Relaxed structures: In0.9375Ga0.0625As0.9375Sb0.0625/In0.75Al0.125Ga0.125As0.8125Sb0.1875 on InAs(001)

Each layer is strained to the substrate's lattice, and an alloy is one quasirandom cell.

Bulk In0.75Al0.125Ga0.125As0.8125Sb0.1875, strained in its (001) plane (2 Al, 13 As, 2 Ga, 12 In and 3 Sb atoms), relaxed in r2SCAN+rVV10:
32
Lattice="8.6069 0 0 0 8.6069 0 0 0 12.0598" pbc="T T T"
In 4.27 0.007 0.726
In 0.046 8.598 0.703
In 4.328 4.303 0.827
Al 8.602 4.314 0.806
As 2.044 4.322 2.147
As 6.578 4.326 2.314
As 2.135 8.588 2.261
Sb 6.493 8.602 2.436
In 2.027 2.202 3.667
In 2.114 6.398 3.747
Ga 6.589 2.293 3.772
Al 6.495 6.316 3.849
Sb 4.366 2.19 5.166
As 4.373 6.393 5.157
As 8.547 2.283 5.281
As 8.538 6.327 5.275
Ga 8.591 4.313 6.75
In 4.24 8.505 6.727
In 0.038 8.605 6.658
In 4.313 4.382 6.84
As 2.028 4.319 8.176
As 6.571 4.321 8.224
As 2.113 8.591 8.286
Sb 6.471 8.596 8.353
In 2.109 2.206 9.766
In 2.092 6.402 9.793
In 6.492 2.286 9.884
In 6.505 6.327 9.907
As 4.276 2.2 11.302
As 4.277 6.413 11.308
As 0.025 2.286 11.422
As 0.022 6.319 11.429

A superlattice of the two layers (4 Al, 42 As, 4 Ga, 40 In and 6 Sb atoms), relaxed in r2SCAN:
96
Lattice="8.6069 0 0 0 8.6069 0 0 0 36.3623" pbc="T T T"
In 8.588 4.316 0.749
In 4.313 4.393 0.821
In 4.344 8.515 0.752
In 8.553 8.595 0.762
As 2.162 8.583 2.25
As 2.133 4.33 2.274
As 6.466 4.328 2.315
As 6.434 8.582 2.348
In 2.188 2.158 3.769
In 6.414 2.171 3.816
In 2.154 6.451 3.83
In 6.448 6.435 3.877
As 0.01 2.148 5.249
As 4.289 2.246 5.389
As 4.289 6.36 5.407
As 0.011 6.462 5.351
In 0.004 0.04 6.807
In 4.296 0.004 6.833
In 0.006 4.267 6.801
Ga 4.296 4.3 6.82
As 2.24 4.277 8.244
As 6.366 4.277 8.232
As 2.137 0.027 8.334
As 6.467 0.028 8.322
In 2.09 6.434 9.767
In 6.513 6.436 9.761
In 2.174 2.175 9.861
In 6.43 2.172 9.855
As 4.302 2.139 11.421
As 8.605 2.169 11.359
As 8.605 6.441 11.356
Sb 4.303 6.471 11.427
In 0.008 0.006 12.891
In 8.603 4.301 12.907
In 4.307 4.211 13.014
In 4.293 0.096 13.071
As 2.094 0.024 14.538
As 6.51 0.025 14.5
As 2.125 4.281 14.469
As 6.482 4.28 14.479
In 6.509 2.164 16.042
In 2.138 6.419 16.005
In 6.468 6.445 15.981
In 2.097 2.191 16.061
As 4.313 2.156 17.507
As 8.593 6.327 17.544
As 4.316 6.459 17.501
As 8.596 2.268 17.647
In 4.278 0.006 19.029
In 4.362 4.306 19.039
Al 8.574 4.336 19.025
In 0.042 8.564 18.955
As 2.048 4.333 20.341
As 2.124 8.581 20.522
As 6.583 4.337 20.569
Sb 6.509 8.592 20.713
In 2.024 2.219 21.893
Ga 6.598 2.296 22.02
In 2.118 6.384 21.989
Al 6.498 6.312 22.118
Sb 4.364 2.192 23.403
As 4.372 6.388 23.415
As 8.556 2.286 23.528
As 8.547 6.322 23.53
In 0.04 8.605 24.914
Ga 8.597 4.31 25.001
In 4.239 8.509 24.976
In 4.314 4.374 25.093
As 2.03 4.316 26.43
As 6.576 4.317 26.474
As 2.115 8.591 26.544
Sb 6.47 8.597 26.614
In 2.107 2.208 28.024
In 2.094 6.397 28.047
In 6.499 2.293 28.146
In 6.51 6.317 28.165
As 4.275 2.218 29.555
As 4.277 6.393 29.561
As 0.031 2.291 29.693
As 0.029 6.31 29.693
In 4.269 0.007 31.001
In 0.043 8.594 31.023
Al 0.008 4.316 31.151
In 4.314 4.301 31.174
As 2.04 4.319 32.537
As 2.153 8.584 32.55
As 6.582 4.326 32.65
Sb 6.465 8.598 32.721
In 2.038 2.151 34.016
Ga 6.575 2.27 34.077
In 2.14 6.445 34.093
Al 6.482 6.338 34.161
Sb 4.384 2.188 35.522
As 4.398 6.416 35.517
As 8.523 2.156 35.582
As 8.523 6.451 35.565
